Relaxed structures from a DFT study of SiCl2 adsorbed on bare RuAl(110)

They can include metastable forms and reference structures, such as a clean host or a free molecule. Learned potentials proposed many of the starting structures, and made any amorphous part.

A slab (Al32Cl2Ru32Si), relaxed in r2SCAN+rVV10 with the first 32 atoms held:
67
Lattice="11.9071 0 0 -5.9535 8.4196 0 0 0 27" pbc="T T F"
Al 1.488 0 5
Al 4.465 0 5
Al 7.442 0 5
Al 10.419 0 5
Ru 0 2.105 5
Ru 2.977 2.105 5
Ru 5.954 2.105 5
Ru 8.93 2.105 5
Al -1.488 4.21 5
Al 1.488 4.21 5
Al 4.465 4.21 5
Al 7.442 4.21 5
Ru -2.977 6.315 5
Ru 0 6.315 5
Ru 2.977 6.315 5
Ru 5.954 6.315 5
Ru 0 0 7.105
Ru 2.977 0 7.105
Ru 5.954 0 7.105
Ru 8.93 0 7.105
Al -1.488 2.105 7.105
Al 1.488 2.105 7.105
Al 4.465 2.105 7.105
Al 7.442 2.105 7.105
Ru -2.977 4.21 7.105
Ru 0 4.21 7.105
Ru 2.977 4.21 7.105
Ru 5.954 4.21 7.105
Al -4.465 6.315 7.105
Al -1.488 6.315 7.105
Al 1.488 6.315 7.105
Al 4.465 6.315 7.105
Al 4.458 4.207 9.148
Al 1.492 0.003 9.184
Al 10.417 0.004 9.189
Ru 0.007 2.108 9.184
Ru 2.979 2.105 9.194
Ru 5.951 2.1 9.19
Ru 8.923 2.113 9.203
Al -1.489 4.216 9.21
Al 1.489 4.21 9.198
Ru -2.973 6.305 9.199
Ru 0.005 6.313 9.189
Ru 2.98 6.313 9.19
Ru 5.943 6.314 9.194
Al -1.49 8.415 9.193
Al 1.491 8.413 9.18
Al 7.451 4.216 9.25
Al 7.416 2.119 11.25
Al 10.415 2.103 11.25
Al -4.477 6.356 11.218
Ru 0.003 0.045 11.277
Ru 2.973 0.013 11.285
Al 1.508 2.136 11.298
Al 4.483 2.06 11.315
Ru 0.007 4.203 11.294
Ru 3.048 4.199 11.264
Al -1.472 6.334 11.279
Al 1.515 6.266 11.287
Al 4.479 6.343 11.304
Ru 0.034 8.398 11.28
Ru 2.961 8.412 11.28
Ru 5.906 4.198 11.376
Ru -2.947 4.269 11.455
Si 7.25 4.532 13.156
Cl 8.93 3.376 13.924
Cl 7.024 5.829 14.755

A slab (Al32Cl2Ru32Si), relaxed in r2SCAN+rVV10 with the first 32 atoms held:
67
Lattice="11.9071 0 0 -5.9535 8.4196 0 0 0 27" pbc="T T F"
Al 1.488 0 5
Al 4.465 0 5
Al 7.442 0 5
Al 10.419 0 5
Ru 0 2.105 5
Ru 2.977 2.105 5
Ru 5.954 2.105 5
Ru 8.93 2.105 5
Al -1.488 4.21 5
Al 1.488 4.21 5
Al 4.465 4.21 5
Al 7.442 4.21 5
Ru -2.977 6.315 5
Ru 0 6.315 5
Ru 2.977 6.315 5
Ru 5.954 6.315 5
Ru 0 0 7.105
Ru 2.977 0 7.105
Ru 5.954 0 7.105
Ru 8.93 0 7.105
Al -1.488 2.105 7.105
Al 1.488 2.105 7.105
Al 4.465 2.105 7.105
Al 7.442 2.105 7.105
Ru -2.977 4.21 7.105
Ru 0 4.21 7.105
Ru 2.977 4.21 7.105
Ru 5.954 4.21 7.105
Al -4.465 6.315 7.105
Al -1.488 6.315 7.105
Al 1.488 6.315 7.105
Al 4.465 6.315 7.105
Al 1.474 4.211 9.143
Al 7.455 4.213 9.139
Al 1.474 0.002 9.19
Al 7.455 0.002 9.189
Al 10.417 0.021 9.227
Ru 0.002 2.108 9.188
Ru 2.984 2.095 9.2
Ru 5.946 2.1 9.198
Ru 8.927 2.109 9.187
Al -1.487 4.218 9.184
Al 4.464 4.202 9.223
Ru -2.98 6.319 9.202
Ru 0.005 6.32 9.203
Ru 2.987 6.317 9.216
Ru 5.944 6.319 9.216
Al -1.485 8.408 9.186
Al -1.494 2.198 11.249
Al 1.47 2.069 11.289
Al 4.472 2.062 11.272
Al 7.458 2.069 11.288
Ru 0.046 4.222 11.268
Ru 2.921 4.173 11.343
Ru 6.019 4.177 11.346
Ru 8.875 4.232 11.262
Al 4.465 6.245 11.282
Al -1.486 6.297 11.309
Al 1.524 6.327 11.323
Al 7.408 6.345 11.322
Ru -2.986 8.401 11.272
Ru 0.018 8.393 11.275
Ru -0.026 0.05 11.354
Ru 8.949 0.05 11.359
Si 4.466 4.179 12.999
Cl 4.461 7.733 13.208
Cl 4.47 4.071 15.041

A slab (Al32Cl2Ru32Si), relaxed in rev-vdW-DF2 with the first 32 atoms held:
67
Lattice="11.9714 0 0 -5.9857 8.465 0 0 0 27.1458" pbc="T T F"
Al 1.496 0 5.027
Al 4.489 0 5.027
Al 7.482 0 5.027
Al 10.475 0 5.027
Ru 0 2.116 5.027
Ru 2.993 2.116 5.027
Ru 5.986 2.116 5.027
Ru 8.978 2.116 5.027
Al -1.496 4.233 5.027
Al 1.496 4.233 5.027
Al 4.489 4.233 5.027
Al 7.482 4.233 5.027
Ru -2.993 6.349 5.027
Ru 0 6.349 5.027
Ru 2.993 6.349 5.027
Ru 5.986 6.349 5.027
Ru 0 0 7.143
Ru 2.993 0 7.143
Ru 5.986 0 7.143
Ru 8.978 0 7.143
Al -1.496 2.116 7.143
Al 1.496 2.116 7.143
Al 4.489 2.116 7.143
Al 7.482 2.116 7.143
Ru -2.993 4.233 7.143
Ru 0 4.233 7.143
Ru 2.993 4.233 7.143
Ru 5.986 4.233 7.143
Al -4.489 6.349 7.143
Al -1.496 6.349 7.143
Al 1.496 6.349 7.143
Al 4.489 6.349 7.143
Al 4.502 0.001 9.193
Al 7.483 0 9.242
Al 10.462 0 9.193
Ru 0.002 2.116 9.249
Ru 5.986 2.118 9.244
Ru 8.979 2.118 9.245
Al -1.496 4.233 9.236
Al 1.495 4.24 9.219
Al 4.49 4.233 9.237
Al 7.482 4.227 9.219
Ru -2.995 6.35 9.249
Ru 0 6.349 9.245
Ru 2.993 6.348 9.244
Al 1.497 0 9.279
Ru 2.991 2.117 9.251
Ru 5.987 6.348 9.25
Ru 5.91 0.004 11.323
Al 1.491 2.118 11.344
Ru 6.016 4.212 11.323
Ru 8.952 4.211 11.319
Ru 0.026 4.254 11.321
Ru 2.962 4.252 11.322
Al -4.486 6.346 11.343
Ru 3.071 8.461 11.323
Ru 3.045 0.001 11.405
Al 7.485 2.05 11.385
Al -1.485 2.157 11.39
Al 4.481 2.16 11.389
Al -1.507 6.309 11.391
Al 4.498 6.302 11.391
Al 1.494 6.414 11.384
Ru 5.933 8.464 11.405
Si 1.495 0 13.194
Cl 1.511 1.633 14.545
Cl -4.507 6.833 14.545

A slab (Al32Cl2Ru32Si), relaxed in vdW-DF2 with the first 32 atoms held:
67
Lattice="12.2309 0 0 -6.1155 8.6486 0 0 0 27.7344" pbc="T T F"
Al 1.528 0 5.136
Al 4.586 0 5.136
Al 7.644 0 5.136
Al 10.702 0 5.136
Ru 0 2.162 5.136
Ru 3.058 2.162 5.136
Ru 6.116 2.162 5.136
Ru 9.173 2.162 5.136
Al -1.529 4.324 5.136
Al 1.529 4.324 5.136
Al 4.586 4.324 5.136
Al 7.644 4.324 5.136
Ru -3.058 6.487 5.136
Ru 0 6.487 5.136
Ru 3.058 6.487 5.136
Ru 6.116 6.487 5.136
Ru 0 0 7.298
Ru 3.058 0 7.298
Ru 6.116 0 7.298
Ru 9.173 0 7.298
Al -1.528 2.162 7.298
Al 1.529 2.162 7.298
Al 4.586 2.162 7.298
Al 7.644 2.162 7.298
Ru -3.058 4.324 7.298
Ru 0 4.324 7.298
Ru 3.058 4.324 7.298
Ru 6.116 4.324 7.298
Al -4.586 6.487 7.298
Al -1.528 6.487 7.298
Al 1.529 6.487 7.298
Al 4.586 6.487 7.298
Al 4.602 0.001 9.398
Al 7.645 0 9.439
Al 10.686 0.001 9.398
Ru 0 2.157 9.444
Ru 3.058 2.157 9.445
Ru 6.115 2.164 9.439
Ru 9.174 2.164 9.44
Al -1.529 4.324 9.435
Al 1.528 4.331 9.42
Al 4.588 4.324 9.436
Al 7.644 4.319 9.42
Ru -3.058 6.492 9.444
Ru 0 6.486 9.44
Ru 3.057 6.485 9.439
Ru 6.114 6.492 9.444
Al 1.529 0 9.495
Ru 6.046 0.004 11.574
Al 7.648 2.098 11.627
Al -1.52 2.198 11.627
Al 1.526 2.178 11.556
Al 4.577 2.199 11.627
Ru 0.022 4.345 11.571
Ru 3.035 4.344 11.571
Ru 6.138 4.304 11.572
Ru 9.151 4.304 11.569
Al 4.597 6.447 11.629
Al -1.537 6.451 11.628
Al 1.526 6.55 11.626
Al 7.645 6.47 11.555
Ru 3.129 8.645 11.574
Ru 3.094 -0.001 11.694
Ru 12.194 0.001 11.694
Si 1.527 0 13.536
Cl 1.538 1.649 14.915
Cl -4.599 7 14.915

A slab (Al32Cl2Ru32Si), relaxed in rev-vdW-DF2 with the first 32 atoms held:
67
Lattice="11.9714 0 0 -5.9857 8.465 0 0 0 27.1458" pbc="T T F"
Al 1.496 0 5.027
Al 4.489 0 5.027
Al 7.482 0 5.027
Al 10.475 0 5.027
Ru 0 2.116 5.027
Ru 2.993 2.116 5.027
Ru 5.986 2.116 5.027
Ru 8.978 2.116 5.027
Al -1.496 4.233 5.027
Al 1.496 4.233 5.027
Al 4.489 4.233 5.027
Al 7.482 4.233 5.027
Ru -2.993 6.349 5.027
Ru 0 6.349 5.027
Ru 2.993 6.349 5.027
Ru 5.986 6.349 5.027
Ru 0 0 7.143
Ru 2.993 0 7.143
Ru 5.986 0 7.143
Ru 8.978 0 7.143
Al -1.496 2.116 7.143
Al 1.496 2.116 7.143
Al 4.489 2.116 7.143
Al 7.482 2.116 7.143
Ru -2.993 4.233 7.143
Ru 0 4.233 7.143
Ru 2.993 4.233 7.143
Ru 5.986 4.233 7.143
Al -4.489 6.349 7.143
Al -1.496 6.349 7.143
Al 1.496 6.349 7.143
Al 4.489 6.349 7.143
Al 1.48 0.002 9.236
Al 7.497 0.003 9.236
Ru 0.004 2.119 9.239
Ru 2.999 2.107 9.25
Ru 5.979 2.112 9.248
Ru 8.973 2.12 9.238
Al -1.496 4.238 9.228
Al 1.487 4.233 9.19
Al 7.49 4.235 9.186
Al -1.493 8.453 9.227
Al 10.473 0.022 9.267
Al 4.488 4.224 9.27
Ru -2.995 6.352 9.251
Ru 0.004 6.352 9.252
Ru 3.002 6.351 9.258
Ru 5.978 6.353 9.259
Al 4.495 2.066 11.342
Al -1.502 2.219 11.331
Ru 0.053 4.25 11.308
Ru 8.918 4.26 11.303
Al 4.489 6.285 11.333
Ru -2.999 8.441 11.312
Ru 0.013 8.435 11.314
Ru -0.031 0.053 11.393
Ru 9.004 0.054 11.397
Al 1.483 2.079 11.382
Al 7.494 2.081 11.382
Ru 2.939 4.2 11.392
Ru 6.047 4.204 11.395
Al -1.494 6.325 11.395
Al 1.539 6.368 11.409
Al 7.44 6.382 11.408
Si 4.49 4.206 13.068
Cl 4.485 7.783 13.273
Cl 4.496 4.092 15.13

A slab (Al32Cl2Ru32Si), relaxed in vdW-DF2 with the first 32 atoms held:
67
Lattice="12.2309 0 0 -6.1155 8.6486 0 0 0 27.7344" pbc="T T F"
Al 1.528 0 5.136
Al 4.586 0 5.136
Al 7.644 0 5.136
Al 10.702 0 5.136
Ru 0 2.162 5.136
Ru 3.058 2.162 5.136
Ru 6.116 2.162 5.136
Ru 9.173 2.162 5.136
Al -1.529 4.324 5.136
Al 1.529 4.324 5.136
Al 4.586 4.324 5.136
Al 7.644 4.324 5.136
Ru -3.058 6.487 5.136
Ru 0 6.487 5.136
Ru 3.058 6.487 5.136
Ru 6.116 6.487 5.136
Ru 0 0 7.298
Ru 3.058 0 7.298
Ru 6.116 0 7.298
Ru 9.173 0 7.298
Al -1.528 2.162 7.298
Al 1.529 2.162 7.298
Al 4.586 2.162 7.298
Al 7.644 2.162 7.298
Ru -3.058 4.324 7.298
Ru 0 4.324 7.298
Ru 3.058 4.324 7.298
Ru 6.116 4.324 7.298
Al -4.586 6.487 7.298
Al -1.528 6.487 7.298
Al 1.529 6.487 7.298
Al 4.586 6.487 7.298
Al 1.51 0.002 9.44
Al 7.663 0.003 9.44
Ru 0.004 2.164 9.433
Ru 3.063 2.156 9.446
Ru 6.11 2.16 9.444
Ru 9.168 2.165 9.433
Al -1.528 4.33 9.427
Al 1.517 4.325 9.383
Al 7.655 4.327 9.38
Ru -3.06 6.491 9.444
Ru 0.004 6.491 9.445
Al -1.526 8.636 9.423
Al 10.7 0.025 9.462
Al 4.586 4.312 9.479
Ru 3.071 6.485 9.466
Ru 6.103 6.487 9.465
Ru -0.037 0.067 11.629
Ru 9.205 0.068 11.635
Al 1.516 2.107 11.617
Al 4.593 2.098 11.564
Al 7.657 2.11 11.616
Al -1.536 2.283 11.57
Ru 0.066 4.339 11.558
Ru 9.101 4.352 11.553
Al -1.524 6.444 11.635
Al 4.587 6.404 11.583
Al 1.572 6.512 11.64
Al 7.6 6.528 11.64
Ru -3.053 8.613 11.563
Ru 0.002 8.609 11.565
Ru 3 4.283 11.668
Ru 6.18 4.287 11.67
Si 4.587 4.244 13.359
Cl 4.579 7.839 13.627
Cl 4.592 4.075 15.451
